Relaxed crystal structures

Li2Cu2MgSi4O12 (P-1), relaxed in r2SCAN+U:
{"group": "P-1", "cell": {"a": 5.209, "b": 5.679, "c": 7.458, "alpha": 84.08, "beta": 80.24, "gamma": 82.36}, "sites": [["Li", "2i", 0.078, 0.2418, 0.5846], ["Cu", "2i", 0.4911, 0.8388, 0.1826], ["Mg", "1a", 0, 0, 0], ["Si", "2i", 0.2188, 0.4125, 0.1854], ["Si", "2i", 0.301, 0.7767, 0.627], ["O", "2i", 0.0781, 0.5863, 0.6893], ["O", "2i", 0.2296, 1.0014, 0.7514], ["O", "2i", 0.2358, 0.6793, 0.0939], ["O", "2i", 0.268, 0.1995, 0.0529], ["O", "2i", 0.2732, 0.8645, 0.4199], ["O", "2i", 0.4107, 0.3609, 0.3449]]}

CuV(PO4)2 (P21/m), relaxed in r2SCAN+U:
{"group": "P2_1/m", "cell": {"a": 4.772, "b": 5.819, "c": 9.709, "beta": 92.61}, "sites": [["Cu", "2e", 0.1012, 0.25, 0.2141], ["V", "2e", 0.4326, 0.25, 0.718], ["P", "2e", 0.5933, 0.25, 0.4108], ["P", "2e", 0.8818, 0.25, 0.9038], ["O", "2e", 0.1898, 0.25, 0.8686], ["O", "2e", 0.2782, 0.25, 0.3903], ["O", "2e", 0.678, 0.25, 0.5647], ["O", "2e", 0.8535, 0.25, 0.0572], ["O", "4f", 0.2868, 0.5518, 0.1704], ["O", "4f", 0.275, 0.5351, 0.6597]]}

CuV(PO4)2 (P-1), relaxed in r2SCAN+U:
{"group": "P-1", "cell": {"a": 4.594, "b": 4.795, "c": 6.538, "alpha": 85.09, "beta": 90.81, "gamma": 112.48}, "sites": [["V", "1a", 0, 0, 0], ["Cu", "1b", 0, 0, 0.5], ["P", "2i", 0.6453, 0.3317, 0.2361], ["O", "2i", 0.7682, 0.2251, 0.0502], ["O", "2i", 0.7657, 0.2434, 0.4354], ["O", "2i", 0.744, 0.6773, 0.2034], ["O", "2i", 0.2766, 0.1767, 0.2331]]}

CuTi2O2(PO4)2 (P21/c), relaxed in r2SCAN+U:
{"group": "P2_1/c", "cell": {"a": 7.589, "b": 7.097, "c": 7.446, "beta": 122.19}, "sites": [["Cu", "2a", 0, 0, 0], ["Ti", "4e", 0.2636, 0.2209, 0.4676], ["P", "4e", 0.2506, 0.6326, 0.2492], ["O", "4e", 0.0577, 0.7618, 0.1604], ["O", "4e", 0.2494, 1.0005, 0.9103], ["O", "4e", 0.2254, 0.1551, 0.222], ["O", "4e", 0.2425, 0.9798, 0.5694], ["O", "4e", 0.4424, 0.7597, 0.3538]]}

CuVO(SeO3)2 (P21/c), relaxed in r2SCAN+U:
{"group": "P2_1/c", "cell": {"a": 8.088, "b": 8.899, "c": 8.477, "beta": 101.05}, "sites": [["Cu", "4e", 0.1271, 0.1226, 0.4822], ["V", "4e", 0.196, 0.5071, 0.4461], ["Se", "4e", 0.1733, 0.6719, 0.7849], ["Se", "4e", 0.3709, 0.2316, 0.2488], ["O", "4e", 0.0582, 0.5946, 0.6115], ["O", "4e", 0.08, 0.5915, 0.9309], ["O", "4e", 0.0846, 0.6553, 0.2756], ["O", "4e", 0.2228, 0.1833, 0.077], ["O", "4e", 0.2703, 0.1033, 0.7702], ["O", "4e", 0.3232, 0.1088, 0.3834], ["O", "4e", 0.3582, 0.6059, 0.5208]]}
